Relaxed crystal structures

LiTi5N6 (C2/m), relaxed in r2SCAN:
{"group": "C2/m", "cell": {"a": 5.152, "b": 8.919, "c": 5.147, "beta": 109.53}, "sites": [["Li", "2b", 0, 0.5, 0], ["Ti", "2c", 0, 0, 0.5], ["Ti", "4h", 0, 0.6615, 0.5], ["Ti", "4g", 0, 0.1661, 0], ["N", "4i", 0.2456, 0, 0.251], ["N", "8j", 0.2548, 0.3306, 0.2553]]}

Ti4Ge2N3 (R-3m), relaxed in r2SCAN:
{"group": "R-3m", "cell": {"a": 3.001, "c": 41.274}, "sites": [["N", "3a", 0, 0, 0], ["Ti", "6c", 0, 0, 0.3029], ["N", "6c", 0, 0, 0.3922], ["Ti", "6c", 0, 0, 0.0876], ["Ge", "6c", 0, 0, 0.4706]]}

LuTiN2 (R-3m), relaxed in r2SCAN:
{"group": "R-3m", "cell": {"a": 3.152, "c": 15.56}, "sites": [["Lu", "3a", 0, 0, 0], ["Ti", "3b", 0, 0, 0.5], ["N", "6c", 0, 0, 0.2423]]}

AlTiN2 (R-3m), relaxed in r2SCAN:
{"group": "R-3m", "cell": {"a": 2.906, "c": 14.632}, "sites": [["Al", "3a", 0, 0, 0], ["Ti", "3b", 0, 0, 0.5], ["N", "6c", 0, 0, 0.256]]}

ScTiN2 (Fd-3m), relaxed in r2SCAN:
{"group": "Fd-3m", "origin": 2, "cell": {"a": 8.702}, "sites": [["Sc", "16c", 0, 0, 0], ["Ti", "16d", 0.5, 0.5, 0.5], ["N", "32e", 0.2546, 0.2546, 0.2546]]}

TiVN2 (R-3m), relaxed in r2SCAN:
{"group": "R-3m", "cell": {"a": 2.989, "c": 14.389}, "sites": [["V", "3a", 0, 0, 0], ["Ti", "3b", 0, 0, 0.5], ["N", "6c", 0, 0, 0.2486]]}

TiVN2 (R-3m), no spin, relaxed in r2SCAN:
{"group": "R-3m", "cell": {"a": 2.95, "c": 14.379}, "sites": [["V", "3a", 0, 0, 0], ["Ti", "3b", 0, 0, 0.5], ["N", "6c", 0, 0, 0.2507]]}

ScTiN2 (I41/amd), relaxed in r2SCAN:
{"group": "I4_1/amd", "origin": 1, "cell": {"a": 4.354, "c": 8.709}, "sites": [["Sc", "4a", 0, 0, 0], ["Ti", "4b", 0, 0, 0.5], ["N", "8e", 0, 0, 0.2546]]}

ScTiN2 (P63/mmc), relaxed in r2SCAN:
{"group": "P6_3/mmc", "cell": {"a": 3.041, "c": 10.342}, "sites": [["Sc", "2a", 0, 0, 0], ["Ti", "2d", "1/3", "2/3", 0.75], ["N", "4f", "1/3", "2/3", 0.1274]]}
